Relaxed structures from a DFT study of Ni on Rh's site at the top of the slip by 1/6[11-2] on (111) in Rh (Fm-3m)

They can include metastable forms and reference structures, such as a clean host or a free molecule. Learned potentials proposed many of the starting structures, and made any amorphous part.

A guest at one site (NiRh119, net moment 1.9 μB), relaxed in r2SCAN with the slip held:
120
Lattice="8.0634 -4.6554 0 0 9.3109 0 -0.5913 1.2104 22.0072" pbc="T T T"
Rh 5.376 -1.552 1.069
Rh 1.344 0.776 1.068
Rh 4.032 0.776 1.068
Rh 6.719 0.776 1.069
Rh -0.001 3.104 1.068
Rh 2.688 3.103 1.069
Rh 5.376 3.104 1.069
Rh 1.344 5.431 1.068
Rh 4.032 5.431 1.069
Rh 6.72 5.431 1.069
Rh 0 7.759 1.068
Rh 2.688 7.759 1.069
Rh 4.031 -0.777 3.264
Rh 6.717 -0.775 3.27
Rh 0 1.553 3.262
Rh 2.688 1.552 3.267
Rh 5.376 1.553 3.265
Rh 1.343 3.879 3.264
Rh 4.033 3.879 3.265
Rh 6.722 3.881 3.271
Rh -0.001 6.207 3.264
Rh 2.688 6.205 3.27
Rh 5.375 6.206 3.264
Rh 1.345 8.534 3.263
Rh 6.72 -2.33 5.463
Rh 2.689 0.001 5.461
Rh 5.375 0.002 5.464
Rh 1.345 2.328 5.461
Rh 4.032 2.327 5.464
Rh 6.718 2.326 5.465
Rh 0.001 4.657 5.462
Rh 2.689 4.654 5.464
Rh 5.374 4.655 5.465
Rh 1.343 6.985 5.462
Rh 4.033 6.984 5.462
Rh -0.001 9.31 5.459
Rh 1.35 0.78 7.648
Rh 5.378 -1.551 7.654
Rh 4.02 0.78 7.665
Rh 6.718 0.776 7.659
Rh 0.003 3.103 7.654
Rh 2.685 3.091 7.665
Rh 5.372 3.101 7.66
Rh 1.346 5.433 7.654
Rh 4.031 5.429 7.658
Rh 6.725 5.43 7.658
Rh 0.001 7.764 7.658
Rh 2.689 7.762 7.655
Rh 4.022 -0.775 9.823
Rh 6.716 -0.779 9.835
Rh 5.346 1.549 9.841
Rh 0.035 1.555 9.833
Ni 2.705 1.561 9.825
Rh 1.34 3.87 9.823
Rh 4.014 3.855 9.841
Rh 6.718 3.879 9.842
Rh -0.003 6.211 9.837
Rh 2.684 6.206 9.834
Rh 5.378 6.203 9.837
Rh 1.364 8.563 9.835
Rh 4.783 -1.889 12.108
Rh 7.47 -1.892 12.109
Rh 0.754 0.436 12.107
Rh 3.432 0.447 12.077
Rh 6.128 0.433 12.11
Rh 2.103 2.75 12.078
Rh 4.785 2.763 12.113
Rh 7.471 2.763 12.115
Rh 0.756 5.086 12.108
Rh 3.44 5.091 12.109
Rh 6.129 5.088 12.116
Rh 2.096 7.416 12.109
Rh 7.473 -3.444 14.294
Rh 3.44 -1.113 14.286
Rh 6.128 -1.117 14.293
Rh 2.097 1.211 14.281
Rh 4.783 1.21 14.291
Rh 7.471 1.21 14.293
Rh 0.756 3.536 14.287
Rh 3.438 3.537 14.291
Rh 6.128 3.538 14.295
Rh 2.097 5.866 14.293
Rh 4.783 5.866 14.293
Rh 0.754 8.194 14.294
Rh 6.128 -2.669 16.486
Rh 2.096 -0.34 16.484
Rh 4.784 -0.341 16.484
Rh 7.475 -0.343 16.481
Rh 0.753 1.986 16.485
Rh 3.439 1.986 16.484
Rh 6.128 1.985 16.485
Rh 2.097 4.313 16.485
Rh 4.784 4.315 16.484
Rh 7.472 4.314 16.487
Rh 0.753 6.641 16.486
Rh 3.44 6.645 16.481
Rh 4.784 -1.893 18.682
Rh 7.473 -1.894 18.681
Rh 0.753 0.434 18.683
Rh 3.441 0.435 18.682
Rh 6.129 0.434 18.683
Rh 2.097 2.762 18.683
Rh 4.784 2.762 18.681
Rh 7.471 2.762 18.682
Rh 0.753 5.09 18.682
Rh 3.44 5.091 18.682
Rh 6.127 5.089 18.683
Rh 2.097 7.419 18.682
Rh 7.472 -3.445 20.879
Rh 3.441 -1.117 20.879
Rh 6.129 -1.118 20.879
Rh 2.097 1.211 20.878
Rh 4.784 1.21 20.88
Rh 7.472 1.21 20.879
Rh 0.753 3.538 20.878
Rh 3.44 3.538 20.878
Rh 6.128 3.538 20.879
Rh 2.096 5.866 20.879
Rh 4.784 5.866 20.88
Rh 0.753 8.193 20.88

A guest at one site (NiRh119, net moment 2.8 μB), relaxed in r2SCAN with the slip held:
120
Lattice="8.0634 -4.6554 0 0 9.3109 0 -0.5913 1.2104 22.0072" pbc="T T T"
Rh 5.372 -1.55 1.075
Rh 1.344 0.776 1.071
Rh 4.032 0.777 1.068
Rh 6.72 0.776 1.069
Rh -0.001 3.104 1.068
Rh 2.689 3.104 1.069
Rh 5.379 3.105 1.075
Rh 1.344 5.429 1.074
Rh 4.032 5.431 1.069
Rh 6.719 5.432 1.068
Rh 0 7.758 1.068
Rh 2.687 7.758 1.068
Rh 4.03 -0.774 3.268
Rh 6.722 -0.776 3.266
Rh 0.001 1.551 3.266
Rh 2.686 1.551 3.266
Rh 5.374 1.55 3.266
Rh 1.344 3.878 3.268
Rh 4.029 3.879 3.267
Rh 6.721 3.88 3.266
Rh -0.001 6.21 3.266
Rh 2.688 6.209 3.266
Rh 5.377 6.206 3.266
Rh 1.344 8.537 3.265
Rh 6.723 -2.329 5.463
Rh 2.679 0.006 5.473
Rh 5.374 -0.002 5.463
Rh 1.344 2.317 5.473
Rh 4.029 2.326 5.464
Rh 6.719 2.33 5.463
Rh 0.002 4.656 5.462
Rh 2.686 4.655 5.462
Rh 5.377 4.654 5.463
Rh 1.344 6.986 5.463
Rh 4.033 6.985 5.462
Rh 0.007 9.315 5.47
Ni 1.338 0.773 7.643
Rh 0.012 3.088 7.649
Rh 6.738 5.432 7.65
Rh 2.68 7.777 7.649
Rh 5.375 -1.552 7.651
Rh 4.013 0.777 7.651
Rh 6.719 0.777 7.651
Rh 2.678 3.086 7.651
Rh 5.377 3.104 7.652
Rh 1.343 5.431 7.651
Rh 4.032 5.43 7.65
Rh 0.011 7.776 7.651
Rh 4.03 -0.776 9.829
Rh 6.717 -0.779 9.827
Rh 0.017 1.545 9.811
Rh 2.67 1.542 9.811
Rh 5.373 1.555 9.833
Rh 1.343 3.878 9.828
Rh 4.033 3.875 9.833
Rh 6.723 3.882 9.829
Rh 0.002 6.208 9.832
Rh 2.684 6.207 9.828
Rh 5.378 6.209 9.831
Rh 1.347 8.553 9.811
Rh 4.784 -1.893 12.11
Rh 7.473 -1.898 12.102
Rh 0.755 0.437 12.101
Rh 3.442 0.436 12.109
Rh 6.128 0.435 12.11
Rh 2.098 2.763 12.109
Rh 4.783 2.762 12.114
Rh 7.472 2.762 12.11
Rh 0.753 5.089 12.11
Rh 3.44 5.09 12.111
Rh 6.128 5.09 12.11
Rh 2.093 7.42 12.101
Rh 7.472 -3.445 14.293
Rh 3.439 -1.117 14.292
Rh 6.129 -1.118 14.291
Rh 2.097 1.21 14.293
Rh 4.785 1.21 14.296
Rh 7.472 1.21 14.294
Rh 0.752 3.537 14.292
Rh 3.441 3.539 14.295
Rh 6.129 3.539 14.295
Rh 2.097 5.867 14.292
Rh 4.784 5.866 14.294
Rh 0.752 8.193 14.292
Rh 6.128 -2.669 16.485
Rh 2.096 -0.341 16.486
Rh 4.784 -0.342 16.488
Rh 7.473 -0.342 16.485
Rh 0.753 1.986 16.487
Rh 3.441 1.987 16.486
Rh 6.128 1.986 16.488
Rh 2.096 4.314 16.487
Rh 4.784 4.314 16.488
Rh 7.472 4.314 16.486
Rh 0.753 6.642 16.487
Rh 3.44 6.643 16.485
Rh 4.785 -1.893 18.684
Rh 7.473 -1.893 18.682
Rh 0.753 0.435 18.683
Rh 3.441 0.434 18.685
Rh 6.128 0.434 18.685
Rh 2.096 2.762 18.683
Rh 4.784 2.762 18.685
Rh 7.472 2.762 18.684
Rh 0.753 5.09 18.684
Rh 3.44 5.09 18.685
Rh 6.128 5.09 18.684
Rh 2.097 7.418 18.684
Rh 7.473 -3.445 20.881
Rh 3.44 -1.117 20.881
Rh 6.128 -1.117 20.881
Rh 2.096 1.211 20.881
Rh 4.784 1.21 20.882
Rh 7.472 1.21 20.881
Rh 0.753 3.538 20.881
Rh 3.441 3.538 20.881
Rh 6.128 3.539 20.881
Rh 2.096 5.865 20.881
Rh 4.785 5.866 20.881
Rh 0.753 8.193 20.881

A guest at one site (NiRh119, net moment 2.4 μB), relaxed in r2SCAN with the slip held:
120
Lattice="8.0634 -4.6554 0 0 9.3109 0 -0.5913 1.2104 22.0072" pbc="T T T"
Rh 5.377 -1.553 1.071
Rh 1.344 0.777 1.07
Rh 4.029 0.777 1.073
Rh 6.722 0.775 1.071
Rh 0.001 3.103 1.07
Rh 2.687 3.103 1.071
Rh 5.374 3.102 1.07
Rh 1.344 5.429 1.072
Rh 4.029 5.431 1.071
Rh 6.722 5.433 1.073
Rh -0.001 7.761 1.071
Rh 2.689 7.761 1.071
Rh 4.033 -0.774 3.267
Rh 6.723 -0.778 3.267
Rh 5.374 1.549 3.267
Rh 0.009 1.557 3.276
Rh 2.679 1.557 3.276
Rh 1.344 3.87 3.275
Rh 4.029 3.877 3.267
Rh 6.718 3.882 3.266
Rh 0.002 6.208 3.266
Rh 2.686 6.207 3.266
Rh 5.377 6.205 3.266
Rh 1.344 8.538 3.267
Rh 6.739 -2.328 5.457
Rh 2.678 0.017 5.457
Rh 5.376 0 5.458
Ni 1.343 2.327 5.456
Rh 4.011 2.328 5.457
Rh 6.719 2.329 5.458
Rh 0.01 4.639 5.457
Rh 2.677 4.638 5.457
Rh 5.375 4.655 5.457
Rh 1.344 6.983 5.458
Rh 4.033 6.983 5.458
Rh 0.01 9.329 5.457
Rh 5.377 -1.55 7.645
Rh 1.343 0.787 7.634
Rh 4.029 0.777 7.644
Rh 6.719 0.774 7.645
Rh 0.01 3.097 7.634
Rh 2.678 3.098 7.632
Rh 5.374 3.106 7.645
Rh 1.344 5.429 7.644
Rh 4.032 5.428 7.645
Rh 6.722 5.433 7.644
Rh 0.002 7.76 7.645
Rh 2.686 7.759 7.645
Rh 4.032 -0.775 9.829
Rh 6.727 -0.776 9.826
Rh -0.001 1.551 9.83
Rh 2.686 1.552 9.829
Rh 5.375 1.554 9.829
Rh 1.343 3.878 9.829
Rh 4.025 3.876 9.826
Rh 6.719 3.879 9.83
Rh 0 6.207 9.829
Rh 2.689 6.205 9.829
Rh 5.375 6.207 9.83
Rh 1.347 8.541 9.826
Rh 4.785 -1.894 12.111
Rh 7.472 -1.893 12.112
Rh 0.753 0.434 12.111
Rh 3.44 0.435 12.112
Rh 6.129 0.432 12.104
Rh 2.096 2.762 12.11
Rh 4.786 2.762 12.11
Rh 7.472 2.763 12.111
Rh 0.753 5.09 12.112
Rh 3.441 5.091 12.109
Rh 6.128 5.09 12.111
Rh 2.094 7.419 12.105
Rh 7.472 -3.445 14.296
Rh 3.44 -1.117 14.294
Rh 6.128 -1.117 14.295
Rh 2.097 1.21 14.295
Rh 4.784 1.211 14.296
Rh 7.472 1.21 14.293
Rh 0.753 3.538 14.296
Rh 3.441 3.538 14.294
Rh 6.128 3.538 14.296
Rh 2.097 5.866 14.295
Rh 4.784 5.866 14.296
Rh 0.753 8.194 14.296
Rh 6.128 -2.669 16.489
Rh 2.097 -0.341 16.489
Rh 4.784 -0.341 16.489
Rh 7.472 -0.341 16.487
Rh 0.753 1.986 16.488
Rh 3.44 1.986 16.489
Rh 6.128 1.986 16.489
Rh 2.096 4.314 16.488
Rh 4.784 4.314 16.489
Rh 7.472 4.314 16.489
Rh 0.753 6.642 16.488
Rh 3.44 6.642 16.489
Rh 4.785 -1.893 18.686
Rh 7.472 -1.893 18.686
Rh 0.753 0.434 18.685
Rh 3.44 0.435 18.687
Rh 6.128 0.435 18.685
Rh 2.097 2.762 18.685
Rh 4.784 2.762 18.687
Rh 7.472 2.762 18.686
Rh 0.753 5.09 18.686
Rh 3.441 5.09 18.686
Rh 6.128 5.09 18.686
Rh 2.096 7.417 18.686
Rh 7.472 -3.446 20.881
Rh 3.44 -1.117 20.881
Rh 6.128 -1.116 20.881
Rh 2.096 1.21 20.881
Rh 4.782 1.212 20.887
Rh 7.471 1.21 20.881
Rh 0.753 3.538 20.883
Rh 3.441 3.539 20.881
Rh 6.128 3.538 20.881
Rh 2.097 5.866 20.881
Rh 4.787 5.867 20.887
Rh 0.753 8.191 20.887

A guest at one site (NiRh119, net moment 2.2 μB), relaxed in r2SCAN with the slip held:
120
Lattice="8.0634 -4.6554 0 0 9.3109 0 -0.5913 1.2104 22.0072" pbc="T T T"
Rh 5.377 -1.549 1.071
Rh 1.354 0.781 1.082
Rh 4.022 0.781 1.081
Rh 6.718 0.774 1.071
Rh 0.003 3.102 1.072
Rh 2.688 3.093 1.081
Rh 5.373 3.102 1.072
Rh 1.346 5.432 1.071
Rh 4.029 5.431 1.071
Rh 6.72 5.429 1.071
Rh -0.001 7.761 1.07
Rh 2.688 7.763 1.072
Rh 4.022 -0.759 3.262
Rh 6.719 -0.776 3.262
Rh 0.019 1.552 3.262
Ni 2.689 1.553 3.262
Rh 5.356 1.552 3.262
Rh 1.354 3.862 3.262
Rh 4.021 3.862 3.262
Rh 6.72 3.88 3.262
Rh 0 6.207 3.262
Rh 2.688 6.207 3.261
Rh 5.375 6.207 3.262
Rh 1.354 8.553 3.262
Rh 2.688 0.01 5.443
Rh 1.353 2.323 5.443
Rh 4.022 2.322 5.443
Rh 6.721 -2.325 5.453
Rh 5.372 0.002 5.452
Rh 6.719 2.33 5.453
Rh -0.001 4.653 5.453
Rh 2.688 4.652 5.452
Rh 5.377 4.653 5.454
Rh 1.347 6.984 5.453
Rh 4.03 6.983 5.453
Rh 0.003 9.313 5.452
Rh 5.373 -1.552 7.645
Rh 1.346 0.777 7.645
Rh 4.03 0.776 7.644
Rh 6.718 0.778 7.645
Rh 0.002 3.102 7.643
Rh 2.687 3.102 7.645
Rh 5.374 3.103 7.643
Rh 1.343 5.429 7.645
Rh 4.033 5.429 7.645
Rh 6.721 5.433 7.646
Rh 0.003 7.759 7.645
Rh 2.688 7.762 7.644
Rh 4.034 -0.775 9.831
Rh 6.722 -0.778 9.824
Rh 0 1.551 9.831
Rh 2.687 1.552 9.828
Rh 5.375 1.551 9.831
Rh 1.345 3.881 9.831
Rh 4.031 3.879 9.831
Rh 6.717 3.879 9.825
Rh 0 6.207 9.832
Rh 2.687 6.21 9.825
Rh 5.375 6.207 9.832
Rh 1.344 8.535 9.832
Rh 4.784 -1.893 12.112
Rh 7.472 -1.893 12.11
Rh 0.752 0.435 12.113
Rh 3.44 0.435 12.111
Rh 6.129 0.434 12.112
Rh 2.097 2.762 12.112
Rh 4.785 2.763 12.111
Rh 7.472 2.762 12.111
Rh 0.752 5.09 12.111
Rh 3.441 5.091 12.111
Rh 6.128 5.089 12.112
Rh 2.096 7.418 12.111
Rh 7.472 -3.445 14.297
Rh 3.44 -1.118 14.297
Rh 6.128 -1.117 14.297
Rh 2.096 1.211 14.296
Rh 4.784 1.211 14.298
Rh 7.472 1.211 14.298
Rh 0.753 3.538 14.295
Rh 3.44 3.538 14.296
Rh 6.129 3.538 14.297
Rh 2.097 5.865 14.297
Rh 4.785 5.866 14.298
Rh 0.753 8.193 14.297
Rh 6.129 -2.669 16.491
Rh 2.096 -0.342 16.49
Rh 4.784 -0.341 16.491
Rh 7.472 -0.341 16.489
Rh 0.753 1.986 16.49
Rh 3.44 1.987 16.489
Rh 6.128 1.986 16.491
Rh 2.096 4.314 16.49
Rh 4.785 4.314 16.49
Rh 7.472 4.314 16.49
Rh 0.753 6.642 16.491
Rh 3.44 6.641 16.49
Rh 4.784 -1.893 18.686
Rh 7.472 -1.892 18.686
Rh 0.753 0.433 18.686
Rh 3.44 0.434 18.685
Rh 6.126 0.436 18.692
Rh 2.097 2.762 18.688
Rh 4.785 2.763 18.686
Rh 7.472 2.762 18.686
Rh 0.752 5.09 18.686
Rh 3.441 5.09 18.686
Rh 6.131 5.092 18.692
Rh 2.097 7.415 18.692
Rh 7.474 -3.444 20.885
Rh 3.441 -1.115 20.883
Rh 6.13 -1.119 20.883
Rh 2.097 1.212 20.883
Rh 4.782 1.212 20.885
Rh 7.475 1.21 20.883
Rh 0.754 3.538 20.884
Rh 3.439 3.537 20.883
Rh 6.127 3.536 20.883
Rh 2.097 5.863 20.885
Rh 4.782 5.865 20.883
Rh 0.752 8.196 20.883

A guest at one site (NiRh119, net moment 2.3 μB), relaxed in r2SCAN with the slip held:
120
Lattice="8.0634 -4.6554 0 0 9.3109 0 -0.5913 1.2104 22.0072" pbc="T T T"
Rh 5.376 -1.552 1.067
Ni 1.344 0.775 1.067
Rh 4.012 0.776 1.067
Rh 6.72 0.776 1.067
Rh 0.01 3.086 1.067
Rh 2.678 3.086 1.067
Rh 5.376 3.104 1.067
Rh 1.344 5.431 1.067
Rh 4.032 5.431 1.067
Rh 6.739 5.431 1.067
Rh 0.01 7.777 1.067
Rh 2.678 7.776 1.067
Rh 0.009 1.547 3.248
Rh 2.679 1.547 3.247
Rh 1.344 8.546 3.247
Rh 4.028 -0.774 3.257
Rh 6.718 -0.778 3.257
Rh 5.375 1.554 3.258
Rh 1.344 3.876 3.257
Rh 4.033 3.877 3.258
Rh 6.723 3.881 3.257
Rh 0.002 6.208 3.257
Rh 2.686 6.207 3.257
Rh 5.377 6.209 3.257
Rh 6.722 -2.33 5.452
Rh 2.687 0 5.453
Rh 5.374 0.002 5.454
Rh 1.344 2.326 5.454
Rh 4.029 2.326 5.452
Rh 6.722 2.328 5.454
Rh -0.001 4.654 5.453
Rh 2.689 4.653 5.454
Rh 5.377 4.657 5.454
Rh 1.344 6.986 5.452
Rh 4.03 6.984 5.454
Rh 0.001 9.312 5.454
Rh 5.378 -1.553 7.641
Rh 1.344 0.776 7.645
Rh 4.032 0.775 7.648
Rh 6.72 0.776 7.648
Rh 0 3.105 7.647
Rh 2.688 3.105 7.648
Rh 5.372 3.102 7.641
Rh 1.344 5.434 7.642
Rh 4.032 5.431 7.647
Rh 6.719 5.43 7.648
Rh -0.001 7.759 7.647
Rh 2.689 7.759 7.648
Rh 4.032 -0.777 9.832
Rh 6.72 -0.776 9.83
Rh 0.001 1.552 9.831
Rh 2.687 1.551 9.831
Rh 5.375 1.552 9.831
Rh 1.343 3.88 9.831
Rh 4.032 3.879 9.832
Rh 6.719 3.88 9.831
Rh 0 6.207 9.831
Rh 2.688 6.207 9.831
Rh 5.376 6.207 9.831
Rh 1.344 8.536 9.831
Rh 4.784 -1.893 12.113
Rh 7.472 -1.894 12.112
Rh 0.752 0.435 12.112
Rh 3.44 0.435 12.115
Rh 6.129 0.435 12.113
Rh 2.097 2.762 12.113
Rh 4.784 2.762 12.113
Rh 7.472 2.762 12.114
Rh 0.752 5.09 12.113
Rh 3.441 5.09 12.113
Rh 6.128 5.09 12.113
Rh 2.097 7.418 12.113
Rh 7.472 -3.445 14.298
Rh 3.44 -1.117 14.299
Rh 6.127 -1.117 14.298
Rh 2.096 1.211 14.298
Rh 4.784 1.21 14.299
Rh 7.472 1.21 14.299
Rh 0.753 3.538 14.298
Rh 3.441 3.539 14.299
Rh 6.128 3.538 14.299
Rh 2.096 5.866 14.299
Rh 4.785 5.866 14.299
Rh 0.753 8.193 14.298
Rh 6.128 -2.668 16.49
Rh 2.096 -0.342 16.49
Rh 4.782 -0.34 16.496
Rh 7.471 -0.342 16.49
Rh 0.753 1.986 16.492
Rh 3.441 1.987 16.49
Rh 6.128 1.986 16.491
Rh 2.097 4.314 16.49
Rh 4.787 4.316 16.496
Rh 7.473 4.313 16.49
Rh 0.753 6.639 16.496
Rh 3.44 6.642 16.49
Rh 4.786 -1.895 18.688
Rh 7.473 -1.894 18.688
Rh 0.753 0.436 18.688
Rh 3.438 0.436 18.69
Rh 6.131 0.434 18.688
Rh 2.095 2.761 18.688
Rh 4.783 2.761 18.688
Rh 7.471 2.764 18.688
Rh 0.753 5.087 18.69
Rh 3.438 5.09 18.688
Rh 6.13 5.091 18.69
Rh 2.097 7.42 18.688
Rh 7.481 -3.44 20.893
Rh 3.441 -1.115 20.884
Rh 6.132 -1.119 20.885
Rh 2.087 1.217 20.894
Rh 4.783 1.208 20.884
Rh 7.474 1.211 20.883
Rh 0.753 3.527 20.894
Rh 3.437 3.536 20.885
Rh 6.127 3.54 20.883
Rh 2.094 5.865 20.883
Rh 4.785 5.864 20.883
Rh 0.753 8.197 20.884
